Relaxed surfaces of GaSi23 (Pm-3n)

Miller indices refer to the conventional cell with roughly a = 10.2 Å. A slab's termination, or an adsorbate's site, needn't be the most stable one. Unless it was free, the lattice is the bulk crystal's, which may come from another functional.

A (111) slab with OH added as an adsorbate (4 Ga, 1 H, 1 O and 92 Si atoms), relaxed in RPBE with the first 72 atoms held:
98
Lattice="14.5522 0 0 7.2761 12.6025 0 0 0 26.4141" pbc="T T F"
Ga 14.552 8.402 6.059
Si 0 0 6.229
Si 2.213 0.416 6.654
Si 13.086 1.709 6.654
Si 6.53 10.478 6.654
Si 14.45 5.481 6.863
Si 17.133 9.774 6.863
Si 12.074 9.951 6.863
Si 9.039 0.899 7.62
Si 3.535 4.325 7.62
Si 9.254 7.378 7.62
Si 14.459 3.246 7.808
Si 19.064 10.899 7.808
Si 10.134 11.061 7.808
Si 11.381 0.668 7.899
Si 2.164 2.412 7.899
Si 16.505 5.916 7.866
Si 11.423 7.953 7.866
Si 8.283 9.522 7.899
Si 15.728 11.336 7.866
Si 13.206 6.593 8.569
Si 16.792 8.141 8.569
Si 13.658 10.472 8.569
Si 7.276 4.201 8.69
Ga 0 0 8.987
Si 14.552 8.402 9.283
Si 8.128 2.108 9.433
Si 5.038 4.509 9.433
Si 8.662 5.985 9.433
Si 2.667 1.54 10.075
Si 11.885 1.54 10.075
Si 13.7 3.077 10.118
Si 7.276 9.523 10.075
Si 19.59 10.326 10.118
Si 10.367 11.802 10.118
Si 12.733 5.251 10.472
Si 18.19 8.402 10.472
Si 12.733 11.552 10.472
Si 6.424 1.124 10.825
Si 10.367 5.001 10.825
Si 5.038 6.477 10.825
Si 4.609 2.661 10.868
Si 9.943 2.661 10.868
Si 7.276 7.281 10.868
Si 15.404 2.093 11.51
Si 8.662 10.818 11.51
Si 19.59 12.294 11.51
Si 14.552 8.402 11.661
Ga 7.276 4.201 11.957
Si 0 0 12.253
Si 13.7 6.309 12.404
Si 16.791 8.71 12.404
Si 13.166 10.186 12.404
Si 7.276 1.121 13.046
Si 4.609 5.741 13.046
Si 9.943 5.741 13.046
Si 9.515 1.924 13.089
Si 4.185 3.401 13.089
Si 8.128 7.278 13.089
Si 10.914 0 13.442
Si 1.819 3.151 13.442
Si 9.095 9.452 13.442
Si 15.404 5.325 13.796
Si 11.885 6.862 13.839
Si 17.219 6.862 13.839
Si 11.461 9.202 13.796
Si 16.791 10.678 13.796
Si 14.552 11.481 13.839
Si 5.89 2.416 14.481
Si 9.515 3.893 14.481
Si 6.424 6.294 14.481
Si 0 0 14.631
Si 7.275 4.201 14.798
Ga 14.272 8.627 15.212
Si 12.325 0.31 15.335
Si 1.407 1.777 15.345
Si 8.281 10.583 15.398
Si 5.312 7.679 16.025
Si 3.244 0.482 16.075
Si 11.176 4.117 16.121
Si 14.694 5.342 16.106
Si 12.436 6.121 16.051
Si 17.488 7.613 16.095
Si 11.781 9.927 16.11
Si 17.056 9.948 16.088
Si 13.648 11.477 16.071
Si 5.424 1.068 16.383
Si 12.501 2.368 16.424
Si 19.181 10.861 16.375
Si 6.461 9.551 16.496
Si 14.693 3.093 16.883
Si 9.919 11.079 17.01
Si 12.351 8.028 17.438
Si 15.302 10.566 17.534
Si 16.105 6.499 17.684
Si 14.63 8.335 17.744
O 15.155 2.935 18.489
H 15.634 3.71 18.835

A (111) slab with OH added as an adsorbate (4 Ga, 1 H, 1 O and 92 Si atoms), relaxed in RPBE with the first 72 atoms held:
98
Lattice="14.5522 0 0 7.2761 12.6025 0 0 0 26.4141" pbc="T T F"
Ga 14.552 8.402 6.059
Si 0 0 6.229
Si 2.213 0.416 6.654
Si 13.086 1.709 6.654
Si 6.53 10.478 6.654
Si 14.45 5.481 6.863
Si 17.133 9.774 6.863
Si 12.074 9.951 6.863
Si 9.039 0.899 7.62
Si 3.535 4.325 7.62
Si 9.254 7.378 7.62
Si 14.459 3.246 7.808
Si 19.064 10.899 7.808
Si 10.134 11.061 7.808
Si 11.381 0.668 7.899
Si 2.164 2.412 7.899
Si 16.505 5.916 7.866
Si 11.423 7.953 7.866
Si 8.283 9.522 7.899
Si 15.728 11.336 7.866
Si 13.206 6.593 8.569
Si 16.792 8.141 8.569
Si 13.658 10.472 8.569
Si 7.276 4.201 8.69
Ga 0 0 8.987
Si 14.552 8.402 9.283
Si 8.128 2.108 9.433
Si 5.038 4.509 9.433
Si 8.662 5.985 9.433
Si 2.667 1.54 10.075
Si 11.885 1.54 10.075
Si 13.7 3.077 10.118
Si 7.276 9.523 10.075
Si 19.59 10.326 10.118
Si 10.367 11.802 10.118
Si 12.733 5.251 10.472
Si 18.19 8.402 10.472
Si 12.733 11.552 10.472
Si 6.424 1.124 10.825
Si 10.367 5.001 10.825
Si 5.038 6.477 10.825
Si 4.609 2.661 10.868
Si 9.943 2.661 10.868
Si 7.276 7.281 10.868
Si 15.404 2.093 11.51
Si 8.662 10.818 11.51
Si 19.59 12.294 11.51
Si 14.552 8.402 11.661
Ga 7.276 4.201 11.957
Si 0 0 12.253
Si 13.7 6.309 12.404
Si 16.791 8.71 12.404
Si 13.166 10.186 12.404
Si 7.276 1.121 13.046
Si 4.609 5.741 13.046
Si 9.943 5.741 13.046
Si 9.515 1.924 13.089
Si 4.185 3.401 13.089
Si 8.128 7.278 13.089
Si 10.914 0 13.442
Si 1.819 3.151 13.442
Si 9.095 9.452 13.442
Si 15.404 5.325 13.796
Si 11.885 6.862 13.839
Si 17.219 6.862 13.839
Si 11.461 9.202 13.796
Si 16.791 10.678 13.796
Si 14.552 11.481 13.839
Si 5.89 2.416 14.481
Si 9.515 3.893 14.481
Si 6.424 6.294 14.481
Si 0 0 14.631
Si 7.28 4.202 14.749
Ga 14.32 8.012 15.258
Si 8.046 10.481 15.322
Si 12.312 0.265 15.374
Si 1.223 1.894 15.397
Si 17.794 7.695 16.013
Si 5.242 0.824 16.072
Si 12.543 2.526 16.075
Si 14.608 5.164 16.073
Si 12.334 6.045 16.058
Si 11.964 9.787 16.087
Si 17.348 10.05 16.063
Si 13.714 11.397 16.069
Si 6.011 9.579 16.173
Si 3.021 0.721 16.353
Si 10.935 4.115 16.376
Si 10.033 11.08 16.4
Si 5.571 7.349 16.46
Si 14.567 3.016 17.094
Si 19.182 11.218 17.055
Si 15.969 6.757 17.187
Si 12.294 7.938 17.523
Si 15.464 10.548 17.47
Si 14.554 8.387 17.909
O 15.84 11.534 18.774
H 16.8 11.676 18.874

A (111) slab with Ga31Si8 beyond the crystal's formula (33 Ga and 54 Si atoms), relaxed in r2SCAN:
87
Lattice="14.4112 0 0 7.2056 12.4805 0 0 0 23.5494" pbc="T T F"
Ga 9.368 0.879 7.255
Ga 13.67 2.569 7.331
Ga 3.283 3.928 7.255
Ga 8.965 7.673 7.255
Ga 19.763 10.553 7.331
Ga 9.802 11.838 7.331
Ga 0 0 7.499
Ga 11.833 0.769 7.525
Ga 1.955 1.848 7.525
Ga 16.908 6.163 7.518
Ga 11.294 7.237 7.518
Ga 7.829 9.863 7.525
Ga 15.031 11.561 7.518
Ga 14.973 4.486 8.336
Ga 10.809 9.751 8.336
Ga 17.451 10.724 8.336
Si 13.317 6.35 8.446
Si 16.665 8.358 8.446
Si 13.251 10.253 8.446
Si 14.411 8.32 9.105
Si 8.127 1.976 9.234
Si 7.206 4.16 9.231
Si 4.853 4.455 9.234
Si 8.637 6.05 9.234
Si 2.628 1.385 9.841
Si 11.898 1.584 9.841
Si 7.091 9.512 9.841
Si 13.66 3.145 10.088
Si 19.269 10.257 10.088
Si 10.305 11.559 10.088
Si 12.591 5.226 10.405
Si 18.001 8.291 10.405
Si 12.641 11.444 10.405
Si 4.529 2.568 10.63
Si 9.923 2.639 10.63
Si 7.165 7.274 10.63
Si 6.416 1.112 10.681
Si 10.24 5 10.681
Si 4.961 6.368 10.681
Si 15.299 1.993 11.306
Si 8.488 10.715 11.306
Si 19.447 12.252 11.306
Si 14.411 8.32 11.448
Ga 7.206 4.16 11.775
Si 0 0 12.102
Si 13.524 6.327 12.244
Si 16.581 8.548 12.244
Si 13.129 10.086 12.244
Si 7.246 1.046 12.92
Si 9.45 1.952 12.868
Si 4.171 3.32 12.868
Si 4.488 5.682 12.92
Si 9.882 5.752 12.92
Si 7.995 7.208 12.868
Si 10.821 0.029 13.145
Si 1.82 3.094 13.145
Si 8.975 9.357 13.145
Si 15.163 5.175 13.461
Si 11.312 9.242 13.461
Si 16.759 10.544 13.461
Si 16.925 6.736 13.709
Si 11.783 6.936 13.709
Si 14.526 11.289 13.709
Si 5.774 2.27 14.315
Si 9.558 3.866 14.315
Si 7.206 4.16 14.319
Si 6.285 6.345 14.315
Si 0 0 14.444
Si 15.505 1.971 15.103
Si 8.365 10.548 15.103
Si 19.363 12.442 15.103
Ga 13.849 3.835 15.214
Ga 18.577 10.076 15.214
Ga 10.807 11.05 15.214
Ga 3.117 1.084 16.032
Ga 11.914 2.158 16.032
Ga 12.456 6.472 16.024
Ga 16.989 7.551 16.024
Ga 6.586 9.239 16.032
Ga 13.788 10.937 16.024
Ga 14.411 8.32 16.051
Ga 15.153 5.751 16.218
Ga 11.815 8.963 16.218
Ga 16.265 10.247 16.218
Ga 5.446 0.647 16.294
Ga 11.128 4.393 16.294
Ga 5.043 7.441 16.294

A (111) slab with Ga beyond the crystal's formula (5 Ga and 92 Si atoms), relaxed in r2SCAN:
97
Lattice="14.4112 0 0 7.2056 12.4805 0 0 0 26.2952" pbc="T T F"
Si 0 0 6.688
Ga 14.411 8.32 7.649
Si 1.983 0.379 7.85
Si 13.092 1.528 7.85
Si 6.542 10.574 7.85
Si 14.328 5.658 8.358
Si 16.758 9.58 8.358
Si 12.147 9.723 8.358
Si 8.868 0.898 8.794
Si 14.307 3.267 8.828
Si 3.549 4.352 8.794
Si 9.2 7.231 8.794
Si 18.84 10.756 8.828
Si 10.087 10.937 8.828
Si 11.222 0.641 8.937
Si 2.15 2.441 8.937
Si 8.245 9.398 8.937
Si 16.432 5.894 9.254
Si 11.299 7.784 9.254
Si 15.503 11.283 9.254
Ga 0 0 9.404
Si 13.062 6.565 10.116
Si 16.605 8.03 10.116
Si 13.566 10.366 10.116
Si 8.02 1.979 10.685
Si 7.206 4.16 10.667
Si 4.909 4.546 10.685
Si 8.688 5.956 10.685
Si 14.411 8.32 10.857
Si 11.738 1.517 11.084
Si 2.65 1.556 11.084
Si 13.539 3.071 11.101
Si 7.228 9.407 11.084
Si 19.393 10.189 11.101
Si 10.302 11.7 11.101
Si 12.677 5.115 11.911
Si 18.054 8.421 11.911
Si 12.502 11.425 11.911
Si 4.515 2.631 12.014
Si 9.875 2.594 12.014
Si 7.227 7.255 12.014
Si 6.309 1.085 12.087
Si 10.317 4.921 12.087
Si 4.991 6.474 12.087
Si 15.235 2.109 12.453
Si 8.62 10.713 12.453
Si 19.379 12.139 12.453
Si 0 0 13.112
Ga 7.206 4.16 13.148
Si 14.411 8.32 13.183
Si 13.588 6.211 13.843
Si 16.649 8.662 13.843
Si 12.997 10.088 13.843
Si 9.42 1.847 14.208
Si 4.095 3.399 14.208
Si 8.102 7.235 14.208
Si 7.184 1.066 14.281
Si 4.536 5.726 14.281
Si 9.896 5.689 14.281
Si 16.145 3.206 14.384
Si 9.115 9.376 14.384
Si 17.974 12.379 14.384
Si 15.283 5.249 15.194
Si 11.761 6.764 15.211
Si 17.084 6.803 15.211
Si 11.315 9.101 15.194
Si 16.635 10.611 15.194
Si 14.389 11.394 15.211
Si 0 0 15.438
Si 5.724 2.364 15.61
Si 9.502 3.775 15.61
Si 7.206 4.16 15.628
Si 6.391 6.341 15.61
Si 12.217 0.291 16.179
Si 1.349 1.755 16.179
Si 8.051 10.435 16.179
Ga 14.411 8.32 16.891
Si 3.112 0.536 17.041
Si 12.391 2.427 17.041
Si 6.114 9.517 17.041
Si 12.261 5.879 17.358
Si 17.6 7.679 17.358
Si 13.372 11.403 17.358
Si 5.211 1.089 17.501
Si 10.862 3.969 17.501
Si 14.516 5.053 17.467
Si 5.543 7.423 17.501
Si 11.529 9.863 17.467
Si 17.188 10.045 17.467
Si 14.494 2.662 17.937
Si 9.47 11.077 17.937
Si 19.27 11.221 17.937
Si 15.731 6.792 18.445
Si 12.428 7.942 18.445
Si 15.075 10.227 18.445
Ga 0 0 18.646
Si 14.411 8.32 19.607

A (111) slab (8 Ga and 184 Si atoms), relaxed in r2SCAN:
192
Lattice="14.4112 0 0 0 24.9609 0 0 0 26.2952" pbc="T T F"
Si 7.183 12.631 6.608
Si 0.032 24.879 6.786
Si 5.824 11.078 7.7
Ga 0.013 16.717 7.672
Si 9.179 12.264 7.754
Si 13.111 23.278 7.821
Si 13.79 1.837 7.921
Si 6.54 14.497 7.859
Si 1.967 24.542 8.032
Si 4.716 2.608 8.131
Si 12.166 15.318 8.351
Si 2.325 15.454 8.374
Si 14.357 19.306 8.438
Si 1.863 5.277 8.573
Si 9.76 2.513 8.667
Si 9.293 6.423 8.732
Si 7.188 7.191 8.654
Si 1.657 11.641 8.707
Si 7.092 9.504 8.831
Si 10.095 14.131 8.804
Si 4.415 14.301 8.806
Si 9.219 17.821 8.827
Si 10.591 8.229 8.91
Si 9.333 10.241 8.871
Si 4.004 11.937 8.886
Si 8.252 15.666 8.945
Si 3.595 20.597 8.867
Si 8.083 1.089 8.998
Si 2.822 1.533 8.991
Si 11.798 1.51 9.035
Si 1.016 3.088 9.016
Si 3.976 4.587 8.981
Si 14.347 21.671 8.96
Si 8.993 24.008 8.988
Si 2.179 22.481 9.086
Si 11.37 24.16 9.058
Si 1.078 13.717 9.225
Ga 7.185 12.547 9.291
Si 11.309 17.233 9.292
Si 2.051 19.071 9.334
Ga 14.333 24.828 9.468
Si 6.204 2.133 9.867
Si 9.381 4.423 9.896
Si 5.75 5.855 9.881
Si 13.563 14.63 10.111
Si 2.195 16.94 10.186
Si 13.081 18.401 10.19
Si 7.169 4.141 10.605
Si 1.467 6.473 10.555
Si 12.138 7.954 10.619
Si 0.03 8.326 10.552
Si 0.807 10.527 10.58
Si 8.712 19.002 10.773
Si 4.912 20.415 10.782
Si 7.214 20.774 10.791
Si 8.037 22.95 10.81
Si 0.006 16.641 10.917
Si 4.506 11.014 11.017
Si 9.855 10.99 11.043
Si 6.295 9.456 11.072
Si 10.303 13.322 11.068
Si 4.986 14.813 11.086
Si 7.229 15.594 11.086
Si 3.068 0.741 11.227
Si 0.026 3.016 11.169
Si 13.59 21.857 11.249
Si 2.637 23.378 11.238
Si 11.792 23.393 11.247
Si 12.201 2.249 11.255
Si 5.424 7.336 11.712
Si 5.333 1.061 11.8
Si 10.816 4.103 11.761
Si 2.654 9.896 11.918
Si 11.719 9.878 11.932
Si 12.5 13.552 11.893
Si 0.031 5.217 11.965
Si 12.206 6.009 11.989
Si 3.067 7.558 11.958
Si 13.521 11.409 12.012
Si 3.652 16.543 11.964
Si 12.692 19.82 12.002
Si 7.229 17.71 12.087
Si 4.523 22.317 12.126
Si 9.897 22.341 12.135
Si 6.303 23.881 12.136
Si 4.995 18.489 12.175
Si 10.336 20.019 12.182
Si 8.014 10.414 12.391
Si 4.956 12.849 12.405
Si 8.621 14.277 12.438
Si 12.208 0.301 12.623
Si 1.397 1.734 12.593
Si 0.836 22.843 12.644
Si 7.191 4.18 12.941
Ga 0.036 8.319 13.03
Si 7.194 12.512 13.062
Si 0.012 16.609 13.233
Ga 7.169 20.802 13.265
Si 0.014 24.941 13.355
Si 5.808 2.426 13.702
Si 9.409 3.859 13.672
Si 6.37 6.278 13.651
Si 12.996 14.844 13.858
Si 2.249 16.272 13.89
Si 13.603 18.707 13.904
Si 11.281 9.102 14.113
Si 2.211 10.632 14.12
Si 0.902 5.24 14.159
Si 2.683 6.804 14.169
Si 11.72 6.78 14.16
Si 14.388 11.411 14.208
Si 8.924 9.301 14.293
Si 3.553 12.578 14.331
Si 8.096 17.712 14.284
Si 4.139 21.563 14.338
Si 9.41 23.112 14.306
Si 7.174 23.904 14.33
Si 9.116 15.569 14.403
Si 4.552 19.225 14.378
Si 9.898 19.243 14.363
Si 10.801 0.057 14.534
Si 1.873 3.099 14.495
Si 1.782 21.785 14.583
Si 9.416 1.911 15.04
Si 9.825 5.728 15.048
Si 8.027 7.265 15.046
Si 7.18 1.144 15.127
Si 4.138 3.419 15.068
Si 4.569 5.743 15.057
Si 14.388 13.527 15.209
Si 2.22 14.309 15.209
Si 11.314 15.799 15.227
Si 0.911 19.665 15.223
Si 2.7 18.107 15.278
Si 11.762 18.131 15.252
Si 7.199 12.48 15.378
Si 13.58 6.171 15.486
Si 14.403 8.347 15.504
Si 2.294 8.706 15.514
Si 12.905 10.119 15.522
Si 0.036 0.02 15.69
Si 6.399 18.594 15.715
Si 7.175 20.795 15.743
Si 9.479 21.167 15.677
Si 5.739 22.648 15.74
Si 8.536 10.72 16.106
Si 5.01 12.181 16.11
Si 8.054 14.491 16.184
Si 1.002 2.027 16.429
Si 1.456 23.266 16.414
Si 12.236 24.698 16.399
Ga 7.284 4.293 16.827
Si 5.154 10.05 16.961
Si 10.308 11.888 17.003
Ga 0.02 16.574 17.004
Si 6.128 15.404 17.071
Si 10.247 4.961 17.237
Si 5.026 6.64 17.209
Si 6.19 1.072 17.279
Si 4.384 2.627 17.304
Si 9.819 2.65 17.26
Si 13.534 3.071 17.297
Si 12.623 5.113 17.307
Si 7.269 7.45 17.336
Si 3.229 24.534 17.314
Si 3.611 8.524 17.428
Si 13.364 13.455 17.351
Si 3.202 17.185 17.41
Si 12.284 18.88 17.425
Si 11.026 20.892 17.385
Si 12.398 11.3 17.468
Si 2.79 14.82 17.49
Si 11.522 14.99 17.491
Si 0.113 19.617 17.464
Si 11.857 1.647 17.628
Si 5.548 17.48 17.588
Si 0.017 21.93 17.641
Si 12.324 22.698 17.563
Si 5.343 23.844 17.722
Si 7.26 9.815 17.857
Si 4.881 13.667 17.921
Si 9.451 13.803 17.944
Si 2.489 1.552 18.164
Si 5.238 4.579 18.264
Si 7.826 2.324 18.374
Si 0.666 14.624 18.437
Si 8.506 5.843 18.474
Si 12.438 16.857 18.541
Ga 7.193 12.405 18.623
Si 1.381 18.043 18.595
Si 7.173 4.242 19.509
Si 0.023 16.49 19.687

A (111) slab with Si23 beyond the crystal's formula (3 Ga and 92 Si atoms), relaxed in r2SCAN:
95
Lattice="14.4112 0 0 7.2056 12.4805 0 0 0 26.2952" pbc="T T F"
Si 0 0 6.761
Si 12.424 0.355 7.908
Si 1.301 1.543 7.908
Si 7.892 10.582 7.908
Si 14.414 5.389 8.419
Si 11.872 9.784 8.419
Si 16.948 9.788 8.419
Si 5.509 1.004 8.74
Si 10.787 4.269 8.74
Si 5.321 7.208 8.74
Si 3.156 0.721 9.026
Si 12.209 2.373 9.026
Si 14.444 3.152 9.003
Si 12.318 5.893 9.048
Si 17.56 7.721 9.048
Si 6.252 9.387 9.026
Si 9.919 10.876 9.003
Si 18.87 10.933 9.003
Si 13.356 11.346 9.048
Ga 0 0 9.477
Si 15.756 6.546 9.913
Si 12.202 8.043 9.913
Si 15.276 10.372 9.913
Si 14.411 8.32 10.632
Si 6.367 1.976 10.678
Si 7.206 4.16 10.69
Si 9.517 4.526 10.678
Si 5.733 5.979 10.678
Si 2.643 1.515 11.195
Si 11.778 1.531 11.195
Si 15.27 3.058 11.234
Si 7.196 9.434 11.195
Si 9.424 10.208 11.234
Si 18.54 11.695 11.234
Si 16.172 5.163 11.792
Si 10.797 8.374 11.792
Si 16.265 11.424 11.792
Si 4.536 2.601 12.039
Si 9.891 2.628 12.039
Si 7.19 7.252 12.039
Si 8.089 1.092 12.061
Si 4.107 4.93 12.061
Si 9.422 6.459 12.061
Si 13.587 2.083 12.594
Si 20.225 10.725 12.594
Si 9.422 12.153 12.594
Si 14.411 8.32 12.965
Ga 7.206 4.16 13.148
Si 0 0 13.33
Si 15.235 6.237 13.701
Si 12.195 8.648 13.701
Si 15.803 10.076 13.701
Si 4.99 1.861 14.234
Si 10.305 3.391 14.234
Si 6.323 7.229 14.234
Si 7.221 1.068 14.256
Si 4.52 5.692 14.256
Si 9.875 5.72 14.256
Si 12.651 3.157 14.503
Si 19.763 9.377 14.503
Si 10.82 12.427 14.503
Si 13.553 5.263 15.061
Si 11.768 6.805 15.1
Si 17.045 6.789 15.1
Si 17.488 9.106 15.061
Si 12.192 10.592 15.061
Si 14.42 11.367 15.1
Si 8.678 2.342 15.617
Si 4.894 3.794 15.617
Si 7.206 4.16 15.605
Si 8.044 6.345 15.617
Si 0 0 15.663
Si 2.209 0.277 16.383
Si 13.067 1.774 16.383
Si 6.341 10.429 16.383
Ga 14.411 8.32 16.818
Si 11.263 0.599 17.247
Si 2.093 2.427 17.247
Si 8.261 9.454 17.247
Si 14.378 5.168 17.292
Si 16.613 5.948 17.269
Si 11.255 7.6 17.269
Si 11.698 9.925 17.292
Si 17.158 9.868 17.292
Si 15.365 11.414 17.269
Si 9.09 1.113 17.555
Si 3.624 4.052 17.555
Si 8.902 7.316 17.555
Si 14.409 2.931 17.876
Si 9.745 11.017 17.876
Si 19.08 11.013 17.876
Si 13.11 6.777 18.387
Si 16.398 7.965 18.387
Si 13.725 10.218 18.387
Si 14.411 8.32 19.534

A (111) slab with Si38 beyond the crystal's formula (6 Ga and 176 Si atoms), relaxed in r2SCAN:
182
Lattice="14.4112 0 0 0 24.9609 0 0 0 26.2952" pbc="T T F"
Si 14.331 0.035 6.742
Si 2.018 24.605 7.685
Si 11.971 14.694 7.906
Si 2.841 15.284 7.878
Si 13.011 23.486 7.915
Si 13.646 1.89 7.959
Si 6.932 7.26 8.026
Si 9.707 2.891 8.22
Ga 7.239 12.408 8.291
Si 14.366 19.567 8.522
Si 8.801 24.011 8.629
Si 11.387 16.804 8.725
Si 4.563 2.712 8.76
Si 1.286 13.816 8.808
Si 3.437 20.708 8.818
Si 8.99 6.656 8.941
Si 7.921 15.118 8.898
Si 2.065 18.937 8.926
Si 14.278 21.844 8.941
Si 2.623 1.474 8.99
Si 11.568 1.705 8.998
Si 4.163 4.897 9.042
Si 1.953 5.174 8.99
Si 9.281 10.54 8.997
Si 4.535 11.641 8.957
Si 2.086 22.664 8.962
Si 11.122 24.314 9.011
Si 8.38 1.239 9.052
Si 0.886 3.057 9.063
Si 2.163 11.756 9.124
Si 9.173 17.122 9.068
Si 10.366 8.436 9.177
Si 10.161 14.68 9.447
Ga 0.062 24.942 9.395
Si 3.783 13.795 9.458
Si 7.779 8.84 9.558
Si 13.589 14.504 9.711
Si 2.252 16.753 9.68
Si 12.957 18.229 9.785
Si 9.37 4.507 9.905
Si 5.963 6.084 9.878
Si 6.434 2.141 9.977
Si 0.031 16.551 10.457
Si 8.59 18.832 10.63
Si 4.883 20.42 10.621
Si 7.195 20.74 10.557
Si 8.028 22.947 10.579
Si 7.187 4.241 10.684
Si 0.01 8.42 10.701
Si 1.455 6.586 10.762
Si 12.084 8.088 10.769
Si 0.99 10.547 10.78
Si 7.082 15.349 11.125
Si 2.612 23.426 11.135
Si 11.718 23.439 11.138
Si 3.067 0.788 11.228
Si 12.148 2.312 11.232
Si 14.383 3.091 11.237
Si 4.778 10.91 11.215
Si 9.85 11.139 11.239
Si 13.477 21.856 11.172
Si 10.357 13.446 11.442
Si 4.825 14.648 11.396
Si 6.545 9.343 11.502
Si 12.539 19.706 11.616
Si 12.702 13.554 11.716
Si 3.536 16.597 11.681
Si 5.363 1.047 11.788
Si 10.803 4.187 11.784
Si 5.494 7.281 11.879
Si 7.103 17.579 11.962
Si 4.905 18.482 11.996
Si 10.219 19.925 11.989
Si 4.504 22.324 11.98
Si 9.84 22.288 11.966
Si 6.33 23.832 12.008
Si 14.41 5.28 12.09
Si 12.181 6.107 12.112
Si 3.151 7.556 12.132
Si 2.823 9.895 12.106
Si 11.757 10.004 12.099
Si 13.653 11.448 12.125
Si 0.777 22.881 12.503
Si 12.161 0.315 12.563
Si 1.372 1.767 12.588
Si 5.047 12.718 12.728
Si 8.506 14.249 12.688
Si 8.159 10.475 12.785
Si 14.389 16.635 12.782
Si 7.229 4.169 13.019
Ga 7.265 20.733 13.073
Ga 14.352 8.388 13.222
Si 14.387 24.952 13.276
Si 7.228 12.486 13.513
Si 13.458 18.646 13.51
Si 13.111 14.872 13.608
Si 2.159 16.403 13.568
Si 5.833 2.393 13.708
Si 9.456 3.846 13.732
Si 6.428 6.24 13.792
Si 7.964 17.673 14.17
Si 9.86 19.117 14.196
Si 4.383 19.226 14.189
Si 4.055 21.565 14.163
Si 9.436 23.014 14.183
Si 7.207 23.841 14.205
Si 0.876 5.289 14.287
Si 2.702 6.797 14.316
Si 11.777 6.833 14.329
Si 11.398 9.196 14.307
Si 2.3 10.639 14.3
Si 0.103 11.542 14.333
Si 1.712 21.84 14.416
Si 1.842 3.113 14.508
Si 10.813 24.934 14.511
Si 3.67 12.524 14.614
Si 8.915 15.567 14.579
Si 9.078 9.415 14.68
Si 0.66 19.778 14.793
Si 2.381 14.473 14.899
Si 11.26 15.675 14.853
Si 7.234 1.069 15.058
Si 9.469 1.848 15.063
Si 4.138 3.372 15.067
Si 8.14 7.265 15.124
Si 11.767 17.983 15.056
Si 2.428 18.212 15.08
Si 4.594 5.695 15.16
Si 9.899 5.682 15.157
Si 0.123 13.772 15.17
Si 6.216 18.574 15.515
Si 9.532 21.033 15.526
Si 5.751 22.535 15.533
Si 7.196 20.701 15.594
Si 0.019 24.88 15.612
Si 13.588 6.174 15.716
Si 0.01 8.381 15.738
Si 2.322 8.701 15.674
Si 13.027 10.289 15.666
Si 7.174 12.57 15.838
Si 0.772 2.02 16.318
Si 1.242 23.037 16.417
Si 12.246 24.614 16.39
Si 8.659 10.892 16.51
Si 4.954 12.368 16.615
Si 8.028 14.617 16.584
Si 13.838 20.281 16.737
Si 11.456 14.441 16.848
Si 3.423 15.326 16.837
Ga 7.144 4.179 16.9
Si 11.251 20.685 17.119
Si 6.319 1.104 17.233
Si 13.237 2.921 17.243
Si 12.444 11.999 17.228
Si 5.043 17.365 17.172
Si 10.049 2.455 17.297
Si 4.583 2.687 17.306
Si 10.494 4.807 17.284
Si 5.12 6.457 17.333
Si 2.67 17.48 17.339
Si 12.336 18.581 17.298
Si 5.253 23.947 17.305
Si 3.043 24.224 17.253
Si 7.339 7.277 17.354
Si 5.141 10.184 17.369
Si 13.696 14.003 17.397
Si 12.627 22.465 17.355
Si 2.643 1.448 17.535
Si 3.769 8.413 17.477
Si 5.92 15.306 17.487
Si 10.23 12.317 17.57
Si 12.815 5.11 17.666
Si 7.251 9.554 17.773
Ga 14.378 16.714 18.004
Si 11.91 1.269 18.076
Si 7.971 2.27 18.336
Si 0.273 21.861 18.269
Si 8.606 5.635 18.38
Si 4.365 13.837 18.417
Si 9.646 14.427 18.389
Si 5.188 4.516 18.611
Si 7.286 4.125 19.553
